Relaxed structures: V3RuRh4

One point defect at a time was put into V3RuRh4: V vacancy (site 1 of 3); Ru vacancy. The perfect cell has 32 atoms. Its lattice was held, and the atoms relaxed.

V3RuRh4 (Amm2), relaxed in r2SCAN:
{"group": "Amm2", "cell": {"a": 4.288, "b": 5.373, "c": 9.322}, "sites": [["Rh", "4d", 0, 0.2492, 0.7389], ["Rh", "4e", 0.5, 0.25, 0.4193], ["Ru", "2b", 0.5, 0, 0.1632], ["V", "2a", 0, 0, 0.0011], ["V", "2a", 0, 0, 0.49], ["V", "2b", 0.5, 0, 0.6722]]}

V3RuRh4 (Amm2), relaxed in PBEsol:
{"group": "Amm2", "cell": {"a": 4.267, "b": 5.349, "c": 9.261}, "sites": [["Rh", "4d", 0, 0.2495, 0.2605], ["Rh", "4e", 0.5, 0.2498, 0.5808], ["Ru", "2b", 0.5, 0, 0.8363], ["V", "2a", 0, 0, 0.0002], ["V", "2a", 0, 0, 0.5083], ["V", "2b", 0.5, 0, 0.3297]]}

V3RuRh4 (Amm2), relaxed in r2SCAN+rVV10:
{"group": "Amm2", "cell": {"a": 4.278, "b": 5.358, "c": 9.29}, "sites": [["Rh", "4d", 0, 0.2492, 0.7391], ["Rh", "4e", 0.5, 0.2499, 0.4192], ["Ru", "2b", 0.5, 0, 0.1634], ["V", "2a", 0, 0, 0.0007], ["V", "2a", 0, 0, 0.4902], ["V", "2b", 0.5, 0, 0.6719]]}

A neutral V vacancy (site 1 of 3) in V3RuRh4 (Amm2), 32-atom cell, spin-polarized, relaxed in r2SCAN:
{"group": "Cmm2", "cell": {"a": 8.576, "b": 10.746, "c": 9.322}, "sites": [["Rh", "4e", 0, 0.1237, 0.2386], ["Rh", "4e", 0, 0.1238, 0.7391], ["Rh", "4e", 0, 0.3747, 0.7428], ["Rh", "4e", 0, 0.3754, 0.2415], ["Rh", "8f", 0.2495, 0.3769, 0.9219], ["Rh", "8f", 0.2496, 0.1252, 0.4195], ["Ru", "4c", 0.25, 0.25, 0.664], ["Ru", "4d", 0.25, 0, 0.1612], ["V", "2a", 0, 0, 0.4884], ["V", "2b", 0, 0.5, 0.0026], ["V", "2b", 0, 0.5, 0.4923], ["V", "4c", 0.25, 0.25, 0.169], ["V", "4d", 0.2476, 0.5, 0.6693], ["V", "4e", 0, 0.2425, 0.9872], ["V", "4e", 0, 0.248, 0.4987]]}

A neutral V vacancy (site 1 of 3) in V3RuRh4 (Amm2), 32-atom cell, spin-polarized, relaxed in PBEsol:
{"group": "Cmm2", "cell": {"a": 8.534, "b": 10.698, "c": 9.261}, "sites": [["Rh", "4e", 0, 0.124, 0.2369], ["Rh", "4e", 0, 0.1242, 0.7399], ["Rh", "4e", 0, 0.3751, 0.2391], ["Rh", "4e", 0, 0.3756, 0.7411], ["Rh", "8f", 0.249, 0.3765, 0.9222], ["Rh", "8f", 0.2499, 0.1249, 0.4193], ["Ru", "4c", 0.25, 0.25, 0.6637], ["Ru", "4d", 0.2499, 0, 0.1605], ["V", "2a", 0, 0, 0.4919], ["V", "2b", 0, 0.5, 0.0012], ["V", "2b", 0, 0.5, 0.4923], ["V", "4c", 0.25, 0.25, 0.1698], ["V", "4d", 0.2484, 0.5, 0.6699], ["V", "4e", 0, 0.2474, 0.4996], ["V", "4e", 0, 0.2496, 0.9899]]}

A neutral V vacancy (site 1 of 3) in V3RuRh4 (Amm2), 32-atom cell, spin-polarized, relaxed in r2SCAN+rVV10:
{"group": "Cmm2", "cell": {"a": 8.556, "b": 10.716, "c": 9.29}, "sites": [["Rh", "4e", 0, 0.1236, 0.2381], ["Rh", "4e", 0, 0.1237, 0.7394], ["Rh", "4e", 0, 0.3747, 0.7431], ["Rh", "4e", 0, 0.3754, 0.2416], ["Rh", "8f", 0.2496, 0.1251, 0.4194], ["Rh", "8f", 0.25, 0.377, 0.9218], ["Ru", "4c", 0.25, 0.25, 0.664], ["Ru", "4d", 0.25, 0.5, 0.1611], ["V", "2a", 0, 0, 0.4889], ["V", "2b", 0, 0.5, 0.0021], ["V", "2b", 0, 0.5, 0.4925], ["V", "4c", 0.25, 0.25, 0.1692], ["V", "4d", 0.2477, 0.5, 0.6694], ["V", "4e", 0, 0.2421, 0.9877], ["V", "4e", 0, 0.2475, 0.4983]]}

A neutral Ru vacancy in V3RuRh4 (Amm2), 32-atom cell, spin-polarized, relaxed in r2SCAN:
{"group": "Cmm2", "cell": {"a": 8.576, "b": 10.746, "c": 9.322}, "sites": [["Rh", "4e", 0, 0.1248, 0.916], ["Rh", "4e", 0, 0.125, 0.4149], ["Rh", "4e", 0, 0.3752, 0.42], ["Rh", "4e", 0, 0.3776, 0.9322], ["Rh", "8f", 0.2395, 0.377, 0.2327], ["Rh", "8f", 0.2473, 0.3751, 0.7424], ["Ru", "2a", 0, 0, 0.161], ["Ru", "4e", 0, 0.2499, 0.664], ["V", "2a", 0, 0, 0.6687], ["V", "2b", 0, 0.5, 0.673], ["V", "4c", 0.25, 0.25, 0.5003], ["V", "4c", 0.25, 0.25, 0.991], ["V", "4d", 0.2403, 0, 0.9982], ["V", "4d", 0.2495, 0.5, 0.4904], ["V", "4e", 0, 0.2415, 0.1752]]}

A neutral Ru vacancy in V3RuRh4 (Amm2), 32-atom cell, spin-polarized, relaxed in PBEsol:
{"group": "Cmm2", "cell": {"a": 8.534, "b": 10.698, "c": 9.261}, "sites": [["Rh", "4e", 0, 0.1246, 0.4158], ["Rh", "4e", 0, 0.1257, 0.9176], ["Rh", "4e", 0, 0.3752, 0.4203], ["Rh", "4e", 0, 0.3773, 0.9339], ["Rh", "8f", 0.2384, 0.3764, 0.23], ["Rh", "8f", 0.2476, 0.3754, 0.7421], ["Ru", "2a", 0, 0, 0.1619], ["Ru", "4e", 0, 0.25, 0.6641], ["V", "2a", 0, 0, 0.6685], ["V", "2b", 0, 0.5, 0.6741], ["V", "4c", 0.25, 0.25, 0.5007], ["V", "4c", 0.25, 0.25, 0.9904], ["V", "4d", 0.2409, 0, 0.9972], ["V", "4d", 0.249, 0.5, 0.4899], ["V", "4e", 0, 0.2399, 0.1774]]}

A neutral Ru vacancy in V3RuRh4 (Amm2), 32-atom cell, spin-polarized, relaxed in r2SCAN+rVV10:
{"group": "Cmm2", "cell": {"a": 8.556, "b": 10.716, "c": 9.29}, "sites": [["Rh", "4e", 0, 0.1249, 0.4148], ["Rh", "4e", 0, 0.1249, 0.916], ["Rh", "4e", 0, 0.3753, 0.4199], ["Rh", "4e", 0, 0.3776, 0.933], ["Rh", "8f", 0.2391, 0.3771, 0.2325], ["Rh", "8f", 0.2473, 0.3751, 0.7425], ["Ru", "2a", 0, 0, 0.1611], ["Ru", "4e", 0, 0.2499, 0.6639], ["V", "2a", 0, 0, 0.6687], ["V", "2b", 0, 0.5, 0.6734], ["V", "4c", 0.25, 0.25, 0.4998], ["V", "4c", 0.25, 0.25, 0.9911], ["V", "4d", 0.2404, 0, 0.9977], ["V", "4d", 0.2493, 0.5, 0.4907], ["V", "4e", 0, 0.2416, 0.1754]]}
